Relaxed point defects in Ba3Ca3Au2Si (P-62m)

Each is one defect in a periodic cell, named by the atoms that it adds and removes. Nearby atoms may have rearranged, and its site needn't be the most stable one. Unless it was free, the lattice is the bulk crystal's, which may come from another functional.

One Ba vacancy (Au12Ba17Ca18Si6), relaxed in r2SCAN:
53
Lattice="0 0 9.9102 12.5707 7.2577 0 -12.5707 7.2577 0" pbc="T T T"
Au 8.355 4.849 0.042
Au 8.355 9.667 0.042
Ca -5.461 5.53 0.222
Ca -5.461 8.985 0.222
Ca -9.769 7.258 0.598
Ba 1.772 3.152 2.478
Ba -2.484 4.204 2.478
Ba 5.775 4.362 2.478
Si -12.378 7.258 2.478
Si -4.041 7.258 2.478
Ba 0.544 7.258 2.478
Si 4.027 7.258 2.478
Ba 9.222 7.258 2.478
Ba 5.775 10.153 2.478
Ba -2.484 10.312 2.478
Ba 1.772 11.364 2.478
Ca -9.769 7.258 4.357
Ca -5.461 5.53 4.733
Ca -5.461 8.985 4.733
Au 8.355 4.849 4.913
Au 8.355 9.667 4.913
Ca -0.789 1.747 4.967
Au 4.173 2.64 5.016
Au -0.055 4.835 4.993
Ca 3.052 5.526 5.044
Ca -2.278 7.258 4.996
Ca 6.24 7.258 4.967
Ca 3.052 8.989 5.044
Au -0.055 9.68 4.993
Au 4.173 11.876 5.016
Ca -0.789 12.768 4.967
Ba 1.829 2.805 7.433
Ba -2.567 4.21 7.433
Ba 5.979 4.246 7.433
Ba -7.679 7.258 7.433
Si -4.338 7.258 7.433
Ba 0.578 7.258 7.433
Si 4.159 7.258 7.433
Ba 9.188 7.258 7.433
Si 12.542 7.258 7.433
Ba -2.567 10.306 7.433
Ba 5.979 10.269 7.433
Ba 1.829 11.71 7.433
Au 4.173 2.64 9.849
Ca 3.052 5.526 9.821
Ca 3.052 8.989 9.821
Au 4.173 11.876 9.849
Ca -0.789 1.747 9.899
Au -0.055 4.835 9.872
Ca -2.278 7.258 9.869
Ca 6.24 7.258 9.899
Au -0.055 9.68 9.872
Ca -0.789 12.768 9.899

One Ca vacancy (Au12Ba18Ca17Si6), relaxed in r2SCAN:
53
Lattice="0 0 9.9102 12.5707 7.2577 0 -12.5707 7.2577 0" pbc="T T T"
Ca -0.962 1.691 0
Au 4.442 2.661 0
Au -0.008 4.771 0
Au 8.418 4.88 0
Ca -5.098 5.444 0
Ca 3.092 5.519 0
Ca -2.069 7.258 0
Ca 6.254 7.258 0
Ca 3.092 8.996 0
Ca -5.098 9.071 0
Au 8.418 9.635 0
Au -0.008 9.744 0
Au 4.442 11.855 0
Ca -0.962 12.825 0
Ba -7.777 7.258 2.186
Ba 1.783 2.817 2.32
Ba 1.783 11.699 2.32
Ba -2.423 4.223 2.488
Ba 5.921 4.28 2.483
Si -4.198 7.258 2.493
Ba 0.711 7.258 2.521
Si 4.155 7.258 2.485
Ba 9.101 7.258 2.514
Ba 5.921 10.235 2.483
Ba -2.423 10.293 2.488
Si 12.461 7.258 2.576
Ca -0.968 1.808 4.955
Au -4.236 2.446 4.955
Au 4.128 2.392 4.955
Au 8.334 4.812 4.955
Au -0.023 4.852 4.955
Ca 3.076 5.374 4.955
Ca -5.346 5.516 4.955
Ca -10.439 7.258 4.955
Ca -2.189 7.258 4.955
Ca 6.162 7.258 4.955
Ca -5.346 8.999 4.955
Ca 3.076 9.142 4.955
Au -0.023 9.664 4.955
Au 4.128 12.123 4.955
Ca -0.968 12.707 4.955
Si 12.461 7.258 7.334
Ba -2.423 4.223 7.422
Ba 5.921 4.28 7.427
Si -4.198 7.258 7.417
Ba 0.711 7.258 7.39
Si 4.155 7.258 7.426
Ba 9.101 7.258 7.396
Ba 5.921 10.235 7.427
Ba -2.423 10.293 7.422
Ba 1.783 2.817 7.59
Ba 1.783 11.699 7.59
Ba -7.777 7.258 7.724

One Au vacancy (Au11Ba18Ca18Si6), relaxed in r2SCAN:
53
Lattice="0 0 9.9102 12.5707 7.2577 0 -12.5707 7.2577 0" pbc="T T T"
Ca -1.065 1.704 0
Au -4.144 2.424 0
Au 4.163 2.457 0
Au -8.38 4.838 0
Au 8.38 4.838 0
Ca -5.194 5.454 0
Ca 3.247 5.484 0
Ca -10.507 7.29 0
Ca -2.183 7.328 0
Ca 6.308 7.278 0
Ca 3.13 9.029 0
Ca -5.266 9.082 0
Au -0.019 9.634 0
Ca -1.042 12.671 0
Ba -7.647 7.251 2.449
Ba 5.913 10.255 2.449
Ba 1.734 11.525 2.449
Ba 1.783 2.965 2.535
Ba -2.513 4.231 2.535
Ba 5.922 4.285 2.497
Si -4.195 7.245 2.475
Ba 9.13 7.244 2.497
Si -12.557 7.26 2.475
Ba 0.731 7.319 2.535
Si 4.181 7.268 2.475
Ba -2.481 10.244 2.497
Ca -0.99 1.783 4.955
Au -4.185 2.43 4.955
Au 4.178 2.419 4.955
Au -8.38 4.838 4.955
Au 0 4.838 4.955
Au 8.38 4.838 4.955
Ca -5.278 5.461 4.955
Ca 3.141 5.508 4.955
Ca -10.471 7.214 4.955
Ca -2.151 7.224 4.955
Ca 6.263 7.29 4.955
Ca -5.254 9.037 4.955
Ca 3.178 9.098 4.955
Au 0.007 9.667 4.955
Ca -1.009 12.704 4.955
Ba 1.783 2.965 7.376
Ba -2.513 4.231 7.376
Ba 5.922 4.285 7.414
Si -4.195 7.245 7.436
Ba 9.13 7.244 7.414
Si -12.557 7.26 7.436
Ba 0.731 7.319 7.376
Si 4.181 7.268 7.436
Ba -2.481 10.244 7.414
Ba -7.647 7.251 7.461
Ba 5.913 10.255 7.461
Ba 1.734 11.525 7.461

One Si vacancy (Au12Ba18Ca18Si5), relaxed in r2SCAN:
53
Lattice="0 0 9.9102 12.5707 7.2577 0 -12.5707 7.2577 0" pbc="T T T"
Ca -5.225 5.466 0.014
Ca -2.121 7.258 0.014
Ca -5.225 9.05 0.014
Ba 1.758 3.045 2.478
Ba -2.47 4.278 2.478
Ba 5.914 4.272 2.478
Ba -7.631 7.258 2.478
Si -4.19 7.258 2.478
Ba 0.742 7.258 2.478
Si 4.19 7.258 2.478
Ba 9.054 7.258 2.478
Ba -2.47 10.237 2.478
Ba 5.914 10.244 2.478
Ba 1.758 11.47 2.478
Ca -5.225 5.466 4.941
Ca -2.121 7.258 4.941
Ca -5.225 9.05 4.941
Ca -1.066 1.846 5.029
Au 4.2 2.427 4.965
Au 8.369 4.834 4.965
Au 0.002 4.85 4.965
Ca 3.159 5.471 4.969
Ca -10.439 7.258 5.029
Ca 6.254 7.258 4.969
Ca 3.159 9.045 4.969
Au 0.002 9.665 4.965
Au 8.369 9.681 4.965
Au 4.2 12.089 4.965
Ca -1.066 12.669 5.029
Si 0 0 7.433
Ba 1.721 2.981 7.433
Ba -2.484 4.302 7.433
Ba 5.926 4.251 7.433
Ba -7.603 7.258 7.433
Si -4.19 7.258 7.433
Ba 0.719 7.258 7.433
Si 4.19 7.258 7.433
Ba 9.129 7.258 7.433
Ba -2.484 10.213 7.433
Ba 5.926 10.264 7.433
Ba 1.721 11.535 7.433
Ca -1.066 1.846 9.836
Ca -10.439 7.258 9.836
Ca -1.066 12.669 9.836
Au 4.2 2.427 9.9
Au 8.369 4.834 9.9
Au 0.002 4.85 9.9
Ca 3.159 5.471 9.897
Ca 6.254 7.258 9.897
Ca 3.159 9.045 9.897
Au 0.002 9.665 9.9
Au 8.369 9.681 9.9
Au 4.2 12.089 9.9
